Relaxed structures from a DFT study of an ordered monolayer of the thiol C12H26S (R-SH → RS* + H*, R = dodecyl, H* on a surface anion) on bare monoclinic WO3(001)

They can include metastable forms, forms that only their symmetry keeps from distorting, and reference structures, such as a clean host or a free molecule. Many lattices were held, and may come from another functional. Learned potentials proposed many of the starting structures, and made any amorphous part.

A slab (24 C, 52 H, 48 O, 2 S and 16 W atoms), relaxed in rev-vdW-DF2 with the first 32 atoms held:
142
Lattice="5.1873 5.2081 0 -5.2289 5.2081 0 0 0 54" pbc="T T F"
O -1.098 1.441 1.007
O -0.805 6.32 1
O -2.29 4.812 2.746
O 2.88 4.854 2.699
W -1.08 6.256 2.661
W 4.048 6.331 2.661
O -4.856 5.127 2.781
O -2.564 7.489 2.782
O 0.109 2.528 3.24
O 0.368 5.108 3.168
O 2.628 7.508 3.171
O 0.051 7.768 3.194
W 1.564 3.659 3.407
W -3.744 3.763 3.408
O 4.067 5.947 4.964
O -1.424 6.228 4.975
O 1.916 3.687 5.095
O -3.694 4.072 5.104
W -1.072 1.102 6.664
O 0.459 2.131 6.727
O -2.209 2.538 6.728
O 0.05 4.708 6.725
W -1.014 6.202 6.665
O 0.395 7.387 6.666
O 2.626 5.152 7.223
O -2.19 7.699 7.233
O -0.018 9.959 7.222
W 1.601 3.622 7.293
W -3.709 3.694 7.293
O -2.533 5.107 7.284
O -0.984 1.367 8.868
O -0.675 6.237 8.857
O 1.206 3.581 9.013
O 1.5 8.467 9.003
O -2.038 4.608 10.646
O 3.128 4.645 10.565
W -1.021 6.179 10.595
W 4.21 6.164 10.591
O -4.635 5.131 10.68
O -2.559 7.252 10.652
O 0.554 5.153 11.11
O 2.662 7.225 11.091
O 0.016 7.746 11.128
O 0.077 2.494 11.199
W 1.588 3.586 11.172
W 1.589 8.763 11.175
O 4.186 5.816 12.77
O -1.313 6.099 12.788
O 1.983 3.574 12.894
O -3.502 3.853 12.915
W -0.951 6.102 14.519
W 4.275 6.071 14.516
O 0.648 1.916 14.625
O 0.599 7.157 14.557
O -1.947 2.437 14.72
O 0.104 4.54 14.655
O -1.968 7.641 15.037
O 0.07 9.743 14.987
W 1.675 3.494 15.117
O -2.462 5.058 15.135
O 2.712 5.089 15.052
W 1.671 8.697 15.123
O 1.412 3.42 16.831
O 1.604 8.375 16.828
H 0.739 1.041 17.239
H 0.829 6.248 17.238
S -0.492 5.965 17.345
S -0.59 0.824 17.376
H -1.387 8.211 17.361
H -1.34 3.114 17.532
C -0.995 7.547 18.142
C -0.991 2.38 18.268
H -0.076 8 18.539
H -0.05 2.754 18.694
H -2.892 6.755 18.836
H 2.288 6.789 18.922
H 2.257 4.028 19.043
H -2.991 4.057 19.113
C -2.023 7.31 19.241
C -2.041 2.137 19.344
C 2.725 3.426 19.843
C -2.54 3.461 19.928
H -1.586 6.667 20.029
H 3.568 6.705 20.142
H 3.598 4.007 20.197
H -1.678 4.049 20.299
H 0.62 5.061 20.645
H 0.915 2.566 20.677
H -4.643 5.117 20.715
H 0.808 7.831 20.711
C 1.735 3.242 20.993
C 1.632 8.487 21.054
C 1.137 4.56 21.488
C -4.138 4.6 21.556
H 2.236 2.724 21.835
H 1.954 5.244 21.791
H -3.313 5.27 21.87
H 2.108 7.95 21.899
H -0.967 6.197 22.313
H -1.005 1.042 22.383
H -0.647 3.692 22.358
H -0.75 8.953 22.406
C 0.165 4.384 22.655
C 0.068 9.633 22.714
C -0.485 0.531 23.218
C -0.442 5.696 23.151
H 0.332 1.213 23.523
H 0.69 3.884 23.493
H 0.37 6.387 23.451
H 0.583 9.121 23.551
H -2.223 4.821 24.019
H -2.548 7.321 23.966
H 2.595 7.365 24.036
H 2.918 4.865 24.079
C -1.413 5.514 24.319
C 3.729 5.556 24.383
C -2.023 6.828 24.808
C 3.121 6.868 24.876
H -1.212 7.522 25.102
H -1.255 2.353 25.17
H -0.889 5.018 25.16
H 4.252 5.055 25.222
H 1.119 3.266 25.607
H -3.812 5.972 25.679
H 1.329 6.018 25.747
H 1.056 8.526 25.688
C -2.996 6.66 25.975
C 2.15 6.699 26.045
C 1.632 2.773 26.455
C 1.561 8.022 26.534
H -2.804 3.487 26.838
H 2.448 3.458 26.752
H -2.477 6.165 26.82
H 2.669 6.196 26.885
H -0.178 1.932 27.338
H -0.264 7.2 27.403
C 0.653 2.602 27.616
C 0.577 7.854 27.691
H 0.217 3.566 27.926
H 0.155 8.821 28.01
H 1.153 2.163 28.494
H 1.068 7.397 28.565

A slab (24 C, 52 H, 48 O, 2 S and 16 W atoms), relaxed in rev-vdW-DF2 with the first 32 atoms held:
142
Lattice="5.1873 5.2081 0 -5.2289 5.2081 0 0 0 54" pbc="T T F"
O -1.098 1.441 1.007
O -0.805 6.32 1
O -2.29 4.812 2.746
O 2.88 4.854 2.699
W -1.08 6.256 2.661
W 4.048 6.331 2.661
O -4.856 5.127 2.781
O -2.564 7.489 2.782
O 0.109 2.528 3.24
O 0.368 5.108 3.168
O 2.628 7.508 3.171
O 0.051 7.768 3.194
W 1.564 3.659 3.407
W -3.744 3.763 3.408
O 4.067 5.947 4.964
O -1.424 6.228 4.975
O 1.916 3.687 5.095
O -3.694 4.072 5.104
W -1.072 1.102 6.664
O 0.459 2.131 6.727
O -2.209 2.538 6.728
O 0.05 4.708 6.725
W -1.014 6.202 6.665
O 0.395 7.387 6.666
O 2.626 5.152 7.223
O -2.19 7.699 7.233
O -0.018 9.959 7.222
W 1.601 3.622 7.293
W -3.709 3.694 7.293
O -2.533 5.107 7.284
O -0.984 1.367 8.868
O -0.675 6.237 8.857
O 1.241 3.612 9.019
O 1.503 8.509 9.012
W -0.982 1.022 10.605
W -1.007 6.21 10.6
O -2.03 4.638 10.713
O 3.16 4.665 10.687
O -2.564 7.267 10.674
O -4.632 5.18 10.757
O 2.633 7.242 11.043
O 0.044 2.573 11.102
O 0.574 5.196 11.109
O 0.001 7.792 11.088
W -3.609 3.595 11.193
W 1.596 3.616 11.182
O 4.243 6.102 12.819
O -1.228 6.192 12.815
O 1.841 3.501 12.925
O -3.508 3.76 12.948
W 4.204 6.107 14.582
W -1.015 6.162 14.566
O 0.018 4.58 14.745
O 2.617 5.151 14.824
O 0.565 7.172 14.812
O 0.004 9.768 14.883
O 0.57 1.954 14.982
O -1.996 2.496 14.968
O -2.562 5.146 15.038
O -2.015 7.724 15.024
W 1.604 3.549 15.167
W 1.615 8.751 15.207
O 1.588 3.729 16.889
O 1.5 8.741 16.945
H 1 1.479 17.445
S -1.148 6.017 17.45
H -0.494 9.735 17.427
H -1.282 4.671 17.491
S 4.012 5.678 17.467
H 1.183 6.548 17.593
H -0.282 2.55 18.021
C 0.141 1.537 18.125
C 0.463 6.162 18.325
H 0.784 5.149 18.597
H 2.163 2.744 19.255
H -0.135 8.027 19.26
H 2.317 7.979 19.289
C 0.376 7.085 19.534
C 0.588 1.298 19.563
H -4.021 5.591 19.608
C 1.396 2.519 20.019
H 0.716 3.395 20.031
C 1.775 7.408 20.067
H -0.283 1.14 20.226
H 2.342 6.468 20.213
H -0.24 6.611 20.323
H 3.513 3.958 20.947
H -1.672 4.196 20.98
H 1.07 9.061 21.279
C 2.069 2.409 21.383
H -2.437 6.778 21.378
C 1.763 8.202 21.372
C 2.786 3.711 21.747
H 2.046 4.537 21.748
H -1.325 2.66 21.791
C -2.039 3.506 21.768
H 1.317 2.169 22.16
H 1.356 7.568 22.185
H 4.897 5.28 22.644
H -0.347 5.527 22.696
C 3.504 3.687 23.095
C -2.017 4.218 23.12
H -2.772 5.028 23.123
H -0.964 8.091 23.097
C 4.169 5.021 23.438
H 3.403 5.823 23.422
H 0.11 3.995 23.455
C -0.65 4.8 23.478
H 2.778 3.426 23.889
H -2.329 3.505 23.908
H 1.071 1.421 24.343
H 1.011 6.834 24.401
C 4.877 5.028 24.793
C -0.619 5.486 24.844
H 0.423 9.445 24.808
H -1.393 6.277 24.877
C 0.331 1.167 25.127
H -0.442 1.959 25.084
H 1.517 5.303 25.128
C 0.742 6.093 25.18
H -0.898 4.753 25.627
H 4.151 4.76 25.587
H 2.357 2.829 26.021
H -2.763 2.896 26.075
C 1.018 1.202 26.492
H -3.425 5.631 26.527
C 0.798 6.766 26.551
H 0.025 7.556 26.606
C 1.638 2.561 26.818
H 0.848 3.336 26.789
H 2.935 6.579 26.808
C 2.166 7.373 26.865
H 0.287 0.934 27.28
H 0.537 6.027 27.335
C 2.344 2.595 28.173
H -2.075 7.055 28.214
C 2.23 8.055 28.231
H 1.489 8.868 28.302
H -1.963 3.282 28.421
H 2.791 3.582 28.374
H 1.642 2.371 28.992
H 2.016 7.338 29.041

A slab (24 C, 52 H, 48 O, 2 S and 16 W atoms), relaxed in rev-vdW-DF2 with the first 32 atoms held:
142
Lattice="5.1873 5.2081 0 -5.2289 5.2081 0 0 0 54" pbc="T T F"
O -1.098 1.441 1.007
O -0.805 6.32 1
O -2.29 4.812 2.746
O 2.88 4.854 2.699
W -1.08 6.256 2.661
W 4.048 6.331 2.661
O -4.856 5.127 2.781
O -2.564 7.489 2.782
O 0.109 2.528 3.24
O 0.368 5.108 3.168
O 2.628 7.508 3.171
O 0.051 7.768 3.194
W 1.564 3.659 3.407
W -3.744 3.763 3.408
O 4.067 5.947 4.964
O -1.424 6.228 4.975
O 1.916 3.687 5.095
O -3.694 4.072 5.104
W -1.072 1.102 6.664
O 0.459 2.131 6.727
O -2.209 2.538 6.728
O 0.05 4.708 6.725
W -1.014 6.202 6.665
O 0.395 7.387 6.666
O 2.626 5.152 7.223
O -2.19 7.699 7.233
O -0.018 9.959 7.222
W 1.601 3.622 7.293
W -3.709 3.694 7.293
O -2.533 5.107 7.284
O -0.984 1.367 8.868
O -0.675 6.237 8.857
O 1.239 3.555 9.018
O 1.511 8.464 9.003
W -0.955 0.966 10.595
O 3.164 4.644 10.598
W -0.961 6.149 10.601
O -2.017 4.606 10.65
O -4.612 5.143 10.659
O -2.525 7.24 10.757
O 0.605 5.158 11.029
O 2.684 7.235 11.125
O 0.035 7.748 11.127
O 0.091 2.506 11.191
W 1.631 3.562 11.181
W 1.6 8.77 11.177
O 4.279 5.819 12.798
O -1.152 5.989 12.793
O 1.904 3.655 12.92
O -3.531 3.891 12.914
W -1.016 6.157 14.544
W 4.216 6.156 14.532
O 2.655 7.197 14.62
O 0.075 2.503 14.657
O 0.03 7.719 14.661
O -2.566 7.179 14.849
O 0.56 5.133 14.922
O -1.999 4.591 15.061
O 3.198 4.617 15.086
O -4.656 5.133 15.111
W 1.597 8.768 15.135
W 1.63 3.567 15.163
O 1.586 8.437 16.842
O 1.516 3.387 16.887
S -1.162 1.345 17.35
H -2.496 6.537 17.357
S -1.142 6.524 17.375
H 2.672 6.539 17.381
H -0.486 9.459 17.404
H -0.588 4.176 17.512
C 4.351 4.938 18.165
C -0.891 4.927 18.251
H 3.386 4.541 18.514
H -1.863 4.623 18.668
H -4.17 5.646 18.921
H 1.072 5.566 18.886
H 0.975 3.108 19.209
H 0.997 8.371 19.158
C -5.069 5.124 19.306
C 0.17 5.101 19.333
C 0.545 9.006 19.938
C 0.571 3.777 19.987
H -0.274 0.588 20.072
H -0.193 5.815 20.097
H -0.349 8.462 20.302
H -0.326 3.275 20.396
H 2.434 4.605 20.724
H -2.828 4.655 20.758
H -2.534 7.334 20.785
H 2.655 7.376 20.76
C -3.651 3.988 21.087
C 1.606 3.968 21.096
C 2.188 2.654 21.618
C 2.134 7.885 21.597
H 1.367 1.986 21.944
H -4.146 4.52 21.923
H 1.153 4.531 21.936
H 1.321 7.2 21.907
H -0.9 1.096 22.408
H -0.894 6.268 22.44
H -1.29 3.589 22.463
H -1.26 8.762 22.46
C -2.082 2.874 22.76
C -2.059 8.061 22.772
C -1.436 1.579 23.25
C -1.427 6.765 23.276
H -2.617 3.356 23.602
H 2.646 3.353 23.611
H -2.224 6.059 23.584
H 2.962 6.072 23.552
H 0.322 2.506 24.112
H -4.507 5.225 24.058
H 0.726 5.2 24.089
H 0.332 7.692 24.136
C -0.466 1.789 24.414
C -0.457 6.976 24.44
C 0.183 0.494 24.901
C 0.191 5.683 24.932
H -0.599 4.967 25.232
H 4.581 4.984 25.197
H -1.002 2.27 25.257
H -0.993 7.46 25.281
H -2.919 4.114 25.706
H 2.313 4.089 25.736
H -3.279 6.608 25.766
H 1.963 6.585 25.79
C -4.076 5.901 26.066
C 1.164 5.882 26.094
C -3.442 4.598 26.553
C 1.793 4.577 26.583
H 0.622 1.179 26.909
H 0.992 3.878 26.886
H 0.637 6.372 26.937
H 0.946 9.103 26.854
H -1.652 5.486 27.429
H 3.589 5.458 27.454
C -2.466 4.797 27.711
C 2.772 4.774 27.739
H -2.006 3.845 28.023
H 3.227 3.821 28.054
H -2.975 5.227 28.589
H 2.266 5.21 28.616

A slab (12 C, 26 H, 48 O, 1 S and 16 W atoms), relaxed in rev-vdW-DF2 with the first 32 atoms held:
103
Lattice="5.1873 5.2081 0 -5.2289 5.2081 0 0 0 54" pbc="T T F"
O -1.098 1.441 1.007
O -0.805 6.32 1
O -2.29 4.812 2.746
O 2.88 4.854 2.699
W -1.08 6.256 2.661
W 4.048 6.331 2.661
O -4.856 5.127 2.781
O -2.564 7.489 2.782
O 0.109 2.528 3.24
O 0.368 5.108 3.168
O 2.628 7.508 3.171
O 0.051 7.768 3.194
W 1.564 3.659 3.407
W -3.744 3.763 3.408
O 4.067 5.947 4.964
O -1.424 6.228 4.975
O 1.916 3.687 5.095
O -3.694 4.072 5.104
W -1.072 1.102 6.664
O 0.459 2.131 6.727
O -2.209 2.538 6.728
O 0.05 4.708 6.725
W -1.014 6.202 6.665
O 0.395 7.387 6.666
O 2.626 5.152 7.223
O -2.19 7.699 7.233
O -0.018 9.959 7.222
W 1.601 3.622 7.293
W -3.709 3.694 7.293
O -2.533 5.107 7.284
O -0.984 1.367 8.868
O -0.675 6.237 8.857
O 1.199 3.595 9.013
O 1.504 8.456 9.002
O -2.047 4.613 10.635
O 3.112 4.66 10.579
O -4.638 5.119 10.648
W -1.049 6.193 10.581
W 4.228 6.159 10.594
O -2.566 7.272 10.624
O 0.526 5.157 11.141
O 2.675 7.23 11.129
O 0.015 7.739 11.135
O 0.079 2.489 11.2
W 1.572 3.611 11.183
W 1.592 8.749 11.181
O 4.249 5.773 12.785
O -1.414 6.13 12.754
O 1.974 3.567 12.902
O -3.521 3.894 12.911
W -1.003 6.148 14.454
W 4.302 6.054 14.536
O -1.983 2.414 14.614
O 0.527 7.198 14.572
O 0.622 1.967 14.651
O 0.105 4.618 14.653
W -3.475 3.48 15.148
O 2.741 5.06 15.053
O -2.016 7.612 15.109
O 0.127 9.785 15.069
W 1.633 3.537 15.156
O -2.387 5.04 15.218
O 1.693 8.287 16.823
O 1.315 3.499 16.86
H -1.05 8.759 17.147
S -1.032 1.288 17.307
H -0.087 2.265 17.415
H -4.378 5.046 17.848
H -1.377 6.409 17.891
C -1.033 9.12 18.188
C 5.028 5.188 18.254
H 3.148 4.145 18.452
H -1.965 3.998 18.82
H 0.534 7.778 18.848
C -1.356 6.725 18.955
C -0.518 8 19.093
H -2.41 6.95 19.217
H -0.081 0.356 19.287
H 0.155 5.259 19.45
C -1.779 4.36 19.849
C -0.843 5.57 19.816
H 2.763 6.84 19.821
H -0.536 8.334 20.148
H -2.766 4.677 20.244
H -0.279 2.862 20.283
C -1.242 3.212 20.707
H 2.506 4.494 20.692
C 2.983 7.237 20.831
H -0.69 5.934 20.851
H 2.014 7.593 21.232
H 4.529 5.821 21.392
H -3.021 7.306 21.522
H -1.003 3.596 21.718
C 2.617 4.868 21.729
C 3.511 6.11 21.722
H 1.597 5.151 22.054
H -1.054 8.7 22.323
C 2.272 2.48 22.555
C 3.138 3.739 22.619
H 3.631 6.484 22.757
H 1.243 2.688 22.892
H -2.553 6.882 23.187
H 3.199 4.097 23.663

A slab (12 C, 26 H, 48 O, 1 S and 16 W atoms), relaxed in rev-vdW-DF2 with the first 32 atoms held:
103
Lattice="5.1873 5.2081 0 -5.2289 5.2081 0 0 0 54" pbc="T T F"
O -1.098 1.441 1.007
O -0.805 6.32 1
O -2.29 4.812 2.746
O 2.88 4.854 2.699
W -1.08 6.256 2.661
W 4.048 6.331 2.661
O -4.856 5.127 2.781
O -2.564 7.489 2.782
O 0.109 2.528 3.24
O 0.368 5.108 3.168
O 2.628 7.508 3.171
O 0.051 7.768 3.194
W 1.564 3.659 3.407
W -3.744 3.763 3.408
O 4.067 5.947 4.964
O -1.424 6.228 4.975
O 1.916 3.687 5.095
O -3.694 4.072 5.104
W -1.072 1.102 6.664
O 0.459 2.131 6.727
O -2.209 2.538 6.728
O 0.05 4.708 6.725
W -1.014 6.202 6.665
O 0.395 7.387 6.666
O 2.626 5.152 7.223
O -2.19 7.699 7.233
O -0.018 9.959 7.222
W 1.601 3.622 7.293
W -3.709 3.694 7.293
O -2.533 5.107 7.284
O -0.984 1.367 8.868
O -0.675 6.237 8.857
O 1.192 3.578 9.012
O 1.526 8.465 9.002
O 3.112 4.646 10.541
W 4.219 6.135 10.578
W -1.015 6.215 10.597
O -2.561 7.261 10.637
O -2.029 4.622 10.688
O -4.63 5.121 10.652
O 0.545 5.149 11.126
O 2.685 7.223 11.13
O 0.033 7.753 11.096
O 0.08 2.469 11.225
W -3.562 3.555 11.188
W 1.567 3.585 11.179
O 4.205 5.681 12.747
O -1.302 6.198 12.795
O 1.998 3.58 12.894
O -3.543 3.857 12.926
W 4.286 6.03 14.46
W -0.955 6.163 14.531
O 0.597 1.939 14.6
O 0.135 4.608 14.582
O -1.965 2.381 14.683
O 0.571 7.232 14.652
W 1.63 3.525 15.133
O -2.424 5.047 15.08
O 2.762 5.073 15.142
O -2.029 7.636 15.096
O 0.112 9.82 15.144
W -3.468 3.5 15.193
O 1.226 3.438 16.81
O 1.818 8.42 16.893
H -0.917 8.794 17.175
S -0.495 5.915 17.321
H -1.215 4.775 17.47
H -2.619 7.036 17.733
H 4.364 5.96 17.978
C -1.633 7.049 18.216
C -0.996 8.434 18.215
H 0.041 8.347 18.585
H 2.481 4.438 18.667
H -0.252 3.057 19.029
C 3.505 4.282 19.049
C 4.287 5.599 19.025
H -1.726 6.65 19.238
H 0.142 0.191 19.346
H 2.734 7.042 19.467
C -1.488 1.501 19.895
C -0.541 2.695 20.035
H 3.406 3.933 20.094
H 0.198 5.376 20.068
H -2.037 4.226 20.352
H 0.401 2.352 20.509
C -1.121 3.849 20.852
H 3.472 6.305 20.901
H 0.391 7.731 20.866
C -0.139 5.005 21.056
H -1.702 6.458 21.449
H 0.774 4.627 21.557
H -4.541 4.943 21.619
H -1.453 3.471 21.838
C -0.717 6.167 21.868
C 0.192 7.396 21.904
H 1.179 7.115 22.32
H -1.392 8.807 22.32
C -0.384 8.565 22.706
C 0.497 9.813 22.658
H -0.925 5.828 22.901
H -3.693 4.405 23.085
H 0.094 0.233 23.221
H -0.53 8.249 23.755

A slab (12 C, 26 H, 48 O, 1 S and 16 W atoms), relaxed in rev-vdW-DF2 with the first 32 atoms held:
103
Lattice="5.1873 5.2081 0 -5.2289 5.2081 0 0 0 54" pbc="T T F"
O -1.098 1.441 1.007
O -0.805 6.32 1
O -2.29 4.812 2.746
O 2.88 4.854 2.699
W -1.08 6.256 2.661
W 4.048 6.331 2.661
O -4.856 5.127 2.781
O -2.564 7.489 2.782
O 0.109 2.528 3.24
O 0.368 5.108 3.168
O 2.628 7.508 3.171
O 0.051 7.768 3.194
W 1.564 3.659 3.407
W -3.744 3.763 3.408
O 4.067 5.947 4.964
O -1.424 6.228 4.975
O 1.916 3.687 5.095
O -3.694 4.072 5.104
W -1.072 1.102 6.664
O 0.459 2.131 6.727
O -2.209 2.538 6.728
O 0.05 4.708 6.725
W -1.014 6.202 6.665
O 0.395 7.387 6.666
O 2.626 5.152 7.223
O -2.19 7.699 7.233
O -0.018 9.959 7.222
W 1.601 3.622 7.293
W -3.709 3.694 7.293
O -2.533 5.107 7.284
O -0.984 1.367 8.868
O -0.675 6.237 8.857
O 1.211 3.581 9.015
O 1.546 8.477 9.004
O 3.133 4.651 10.577
W 4.233 6.15 10.582
W -0.994 6.234 10.601
O -2.014 4.637 10.736
O -4.613 5.144 10.651
O -2.556 7.265 10.674
O 0.034 7.783 11.044
O 0.565 5.17 11.106
O 2.685 7.23 11.131
O 0.076 2.496 11.211
W -3.549 3.567 11.183
W 1.577 3.597 11.193
O 4.252 5.736 12.764
O -1.181 6.258 12.809
O 1.953 3.602 12.919
O -3.595 3.821 12.929
W 4.281 6.057 14.483
W -0.961 6.215 14.565
O 0.603 1.967 14.722
O -1.947 2.432 14.669
O 0.12 4.63 14.695
O 0.599 7.224 14.801
O -2.466 5.111 14.946
O 2.755 5.123 15.124
O -2.009 7.705 15.074
O 0.105 9.836 15.149
W -3.459 3.537 15.182
W 1.614 3.559 15.19
O -3.267 3.358 16.886
O 1.334 3.517 16.898
H -0.914 8.721 17.211
S -1.073 5.833 17.367
H -0.179 4.814 17.491
H 4.016 5.935 17.985
H 0.841 7.139 18.105
C -0.938 8.402 18.267
C -0.21 7.07 18.41
H -2.005 8.263 18.521
H -4.493 4.506 18.83
H -1.796 3.083 19.003
C 4.051 5.591 19.04
C -0.349 9.515 19.134
H 3.001 5.363 19.312
H -0.267 6.694 19.443
H 0.368 1.856 19.546
C -0.614 1.515 19.926
C -1.573 2.703 20.017
H -2.265 5.403 20.027
H -0.313 9.186 20.19
H 2.645 7.561 20.428
H -0.088 4.212 20.46
H -2.494 7.739 20.847
H -0.429 1.12 20.944
C -1.042 3.842 20.888
C -2.019 5.011 21.033
H -2.975 4.642 21.451
H 2.467 4.952 21.608
H -0.466 6.422 21.58
H -0.787 3.449 21.892
C -1.487 6.147 21.91
C -2.37 7.395 21.893
H 1.841 1.926 22.243
H -0.79 8.775 22.411
C 2.55 4.602 22.651
C -1.822 8.547 22.737
H 1.528 4.415 23.017
H -1.372 5.787 22.951
H 2.976 5.425 23.247
H -1.74 8.221 23.79
